Relaxed structures from a DFT study of these cases:
- Al in place of one Ru atom in the top plane of the Ru(0001) surface
- Al in place of one Ru atom 2.1 Å below the Ru(0001) surface
- Al in place of one Ru atom 4.2 Å below the Ru(0001) surface

They can include metastable forms, forms that only their symmetry keeps from distorting, and reference structures, such as a clean host or a free molecule. Many lattices were held, and may come from another functional. Learned potentials proposed many of the starting structures, and made any amorphous part.

A slab (1 Al and 53 Ru atoms), relaxed in rev-vdW-DF2 with the first 18 atoms held:
54
Lattice="8.127 0 0 -4.0635 7.0382 0 0 0 24.2" pbc="T T F"
Ru 0 1.564 5.5
Ru 2.709 1.564 5.5
Ru 5.418 1.564 5.5
Ru -1.355 3.91 5.5
Ru 1.354 3.91 5.5
Ru 4.064 3.91 5.5
Ru -2.709 6.256 5.5
Ru 0 6.256 5.5
Ru 2.709 6.256 5.5
Ru 1.355 0.782 7.637
Ru 4.064 0.782 7.637
Ru 6.772 0.782 7.637
Ru 0 3.128 7.637
Ru 2.709 3.128 7.637
Ru 5.418 3.128 7.637
Ru -1.355 5.474 7.637
Ru 1.355 5.474 7.637
Ru 4.064 5.474 7.637
Ru 0 1.564 9.764
Ru 2.71 1.564 9.764
Ru 5.418 1.565 9.754
Ru -1.355 3.909 9.754
Ru 1.355 3.909 9.755
Ru 4.065 3.909 9.754
Ru -2.709 6.255 9.764
Ru 0 6.256 9.755
Ru 2.71 6.256 9.755
Ru 1.355 0.781 11.93
Ru 4.063 0.777 11.915
Ru 6.774 0.778 11.915
Ru 0.004 3.128 11.915
Ru 2.706 3.128 11.915
Ru 5.419 3.127 11.93
Ru -1.351 5.476 11.915
Ru 1.356 5.473 11.935
Ru 4.062 5.476 11.915
Ru 5.419 1.574 14.029
Ru -1.363 3.903 14.029
Ru 4.075 3.903 14.029
Ru 0.003 1.562 14.067
Ru 2.709 1.561 14.067
Ru 1.356 3.907 14.062
Ru -2.708 6.257 14.067
Ru 0.001 6.255 14.061
Ru 2.712 6.255 14.062
Ru 4.045 0.741 16.123
Ru 6.795 0.741 16.123
Ru 1.356 0.781 16.14
Ru 0.046 3.128 16.123
Ru 2.667 3.128 16.123
Ru -1.329 5.51 16.123
Ru 1.356 5.472 16.108
Ru 4.042 5.509 16.123
Al 5.42 3.126 16.283

A slab (1 Al and 53 Ru atoms), relaxed in rev-vdW-DF2 with the first 18 atoms held:
54
Lattice="8.127 0 0 -4.0635 7.0382 0 0 0 24.2" pbc="T T F"
Ru 0 1.564 5.5
Ru 2.709 1.564 5.5
Ru 5.418 1.564 5.5
Ru -1.355 3.91 5.5
Ru 1.354 3.91 5.5
Ru 4.064 3.91 5.5
Ru -2.709 6.256 5.5
Ru 0 6.256 5.5
Ru 2.709 6.256 5.5
Ru 1.355 0.782 7.637
Ru 4.064 0.782 7.637
Ru 6.772 0.782 7.637
Ru 0 3.128 7.637
Ru 2.709 3.128 7.637
Ru 5.418 3.128 7.637
Ru -1.355 5.474 7.637
Ru 1.355 5.474 7.637
Ru 4.064 5.474 7.637
Ru 0.002 1.565 9.748
Ru 2.707 1.565 9.748
Ru -1.353 3.911 9.748
Ru 4.061 3.911 9.748
Ru -2.709 6.256 9.749
Ru 0 6.254 9.748
Ru 2.709 6.254 9.748
Ru 5.418 1.564 9.786
Ru 1.354 3.91 9.761
Ru 1.354 0.78 11.924
Ru 4.057 0.779 11.906
Ru 6.778 0.779 11.906
Ru -0.002 3.127 11.918
Ru 2.711 3.127 11.918
Ru 5.418 3.135 11.906
Ru -1.357 5.475 11.924
Ru 1.354 5.476 11.919
Ru 4.065 5.476 11.925
Al 5.418 1.564 14.044
Ru 0.027 1.572 14.067
Ru 2.682 1.572 14.067
Ru -1.334 3.929 14.067
Ru 1.354 3.91 14.064
Ru 4.043 3.93 14.067
Ru -0.007 6.228 14.067
Ru 2.716 6.228 14.067
Ru -2.709 6.256 14.07
Ru 1.355 0.794 16.128
Ru 4.058 0.779 16.111
Ru 6.778 0.779 16.111
Ru 0.015 3.137 16.119
Ru 2.693 3.137 16.119
Ru 5.418 3.134 16.112
Ru -1.344 5.468 16.128
Ru 1.354 5.456 16.119
Ru 4.053 5.467 16.128

A slab (1 Al and 53 Ru atoms), relaxed in rev-vdW-DF2 with the first 18 atoms held:
54
Lattice="8.127 0 0 -4.0635 7.0382 0 0 0 24.2" pbc="T T F"
Ru 0 1.564 5.5
Ru 2.709 1.564 5.5
Ru 5.418 1.564 5.5
Ru -1.355 3.91 5.5
Ru 1.354 3.91 5.5
Ru 4.064 3.91 5.5
Ru -2.709 6.256 5.5
Ru 0 6.256 5.5
Ru 2.709 6.256 5.5
Ru 1.355 0.782 7.637
Ru 4.064 0.782 7.637
Ru 6.772 0.782 7.637
Ru 0 3.128 7.637
Ru 2.709 3.128 7.637
Ru 5.418 3.128 7.637
Ru -1.355 5.474 7.637
Ru 1.355 5.474 7.637
Ru 4.064 5.474 7.637
Ru 2.709 1.566 9.739
Ru 1.356 3.909 9.739
Ru 4.062 3.909 9.739
Ru 0.004 1.566 9.752
Ru 5.414 1.566 9.752
Ru -1.355 3.911 9.76
Ru -2.708 6.255 9.76
Ru -0.001 6.255 9.76
Ru 2.709 6.251 9.752
Ru 1.331 0.759 11.93
Ru 4.087 0.759 11.93
Ru 6.772 0.782 11.924
Ru -0.032 3.119 11.93
Al 2.709 3.128 11.905
Ru 5.449 3.119 11.93
Ru -1.355 5.474 11.937
Ru 1.346 5.505 11.93
Ru 4.071 5.506 11.93
Ru -0.005 1.561 14.072
Ru 2.709 1.578 14.09
Ru 5.423 1.561 14.073
Ru -1.355 3.912 14.074
Ru 1.367 3.903 14.09
Ru 4.051 3.903 14.091
Ru -2.707 6.255 14.074
Ru -0.002 6.255 14.074
Ru 2.709 6.261 14.072
Ru 1.358 0.778 16.131
Ru 4.059 0.777 16.131
Ru 6.772 0.782 16.13
Ru -0.002 3.133 16.131
Ru 2.709 3.128 16.128
Ru 5.419 3.133 16.131
Ru -1.355 5.474 16.123
Ru 1.349 5.473 16.131
Ru 4.069 5.473 16.131
